Relaxed structures: I41/amd Sn(110) on Fm-3m NbC(100)

4 cells of Sn(110) on 5 of NbC(100), with [001] along [011]; the film is strained by −0.7% and −4.2% in the plane and +2.3% along its normal. The learned potential PET-MAD placed the film on the substrate, for up to three pairs of terminations. DFT then relaxed up to 6 Å on each side of the interface, with the rest of the substrate held and the rest of the film rigid, and the same atoms of each slab alone.

The interface (C30Nb30Sn24), relaxed in r2SCAN+rVV10:
84
Lattice="3.1643 0 0 0 15.8217 0 0 0 38.4" pbc="T T F"
C 0.004 0 7.027
C 0.004 3.164 7.027
C 0.004 6.329 7.027
C 0.004 9.493 7.027
C 0.004 12.657 7.027
Nb 1.586 1.585 7.244
Nb 1.586 4.749 7.244
Nb 1.586 7.913 7.244
Nb 1.586 11.078 7.244
Nb 1.586 14.242 7.244
C 1.584 1.581 9.309
C 1.584 4.746 9.309
C 1.584 7.91 9.309
C 1.584 11.075 9.309
C 1.584 14.239 9.309
Nb 0.002 0 9.364
Nb 0.002 3.164 9.364
Nb 0.002 6.329 9.364
Nb 0.002 9.493 9.364
Nb 0.002 12.657 9.364
C 0 0 11.561
Nb 1.582 1.582 11.561
C 0 3.164 11.561
Nb 1.582 4.747 11.561
C 0 6.329 11.561
Nb 1.582 7.911 11.561
C 0 9.493 11.561
Nb 1.582 11.075 11.561
C 0 12.657 11.561
Nb 1.582 14.239 11.561
Nb 3.161 0.005 13.823
C 1.581 1.585 13.792
Nb 3.163 3.16 13.845
C 1.582 4.745 13.79
Nb 0.001 6.33 13.831
C 1.582 7.908 13.781
Nb 3.162 9.495 13.819
C 1.583 11.072 13.769
Nb 0.004 12.655 13.808
C 1.582 14.243 13.773
Nb 1.578 1.57 16.024
Nb 1.583 4.749 16.023
C 0 6.335 16.041
Nb 1.582 7.922 16.011
C 3.164 9.507 16.044
Nb 1.581 11.09 15.992
C 3.164 12.66 16.026
Nb 1.582 14.23 16
C 3.162 15.81 16.047
C 3.163 3.158 16.066
Nb 3.163 3.135 18.148
Nb 0 6.362 18.134
Nb 3.162 9.542 18.149
Nb 0.004 12.655 18.163
Nb 3.156 15.776 18.161
C 1.581 4.742 18.339
C 1.579 7.915 18.319
C 1.582 11.079 18.286
C 1.579 14.233 18.3
C 1.579 1.596 18.369
Sn 1.657 5.083 20.689
Sn 1.575 0.775 20.77
Sn 1.569 8.433 20.763
Sn 0.077 12.569 21.129
Sn 1.653 2.876 22.938
Sn 1.737 10.681 22.96
Sn 0.305 14.717 23.072
Sn 0.151 6.774 23.179
Sn 2.995 1.043 25.054
Sn 1.554 4.905 25.137
Sn 1.547 12.821 25.067
Sn 3.154 8.895 25.168
Sn 0.374 3.057 27.213
Sn 1.956 7.012 27.213
Sn 0.374 10.967 27.213
Sn 1.956 14.923 27.213
Sn 1.163 1.078 29.37
Sn 2.745 5.034 29.37
Sn 1.163 8.989 29.37
Sn 2.745 12.944 29.37
Sn 1.963 3.052 31.431
Sn 0.381 7.008 31.431
Sn 1.963 10.963 31.431
Sn 0.381 14.919 31.431

The strained slab of I41/amd Sn(110) alone (Sn24), relaxed in r2SCAN+rVV10:
24
Lattice="3.1643 0 0 0 15.8217 0 0 0 24" pbc="T T F"
Sn 1.736 0.69 6.748
Sn 0.153 4.641 6.749
Sn 1.743 8.603 6.748
Sn 0.155 12.556 6.75
Sn 1.788 2.838 8.778
Sn 0.214 6.794 8.774
Sn 1.79 10.749 8.777
Sn 0.206 14.704 8.777
Sn 0.023 0.956 10.931
Sn 1.601 4.911 10.93
Sn 0.027 8.865 10.93
Sn 1.609 12.822 10.931
Sn 0.301 3.076 13.025
Sn 1.883 7.031 13.025
Sn 0.301 10.987 13.025
Sn 1.883 14.942 13.025
Sn 1.09 1.098 15.182
Sn 2.672 5.053 15.182
Sn 1.09 9.008 15.182
Sn 2.672 12.964 15.182
Sn 1.89 3.072 17.243
Sn 0.308 7.027 17.243
Sn 1.89 10.983 17.243
Sn 0.308 14.938 17.243
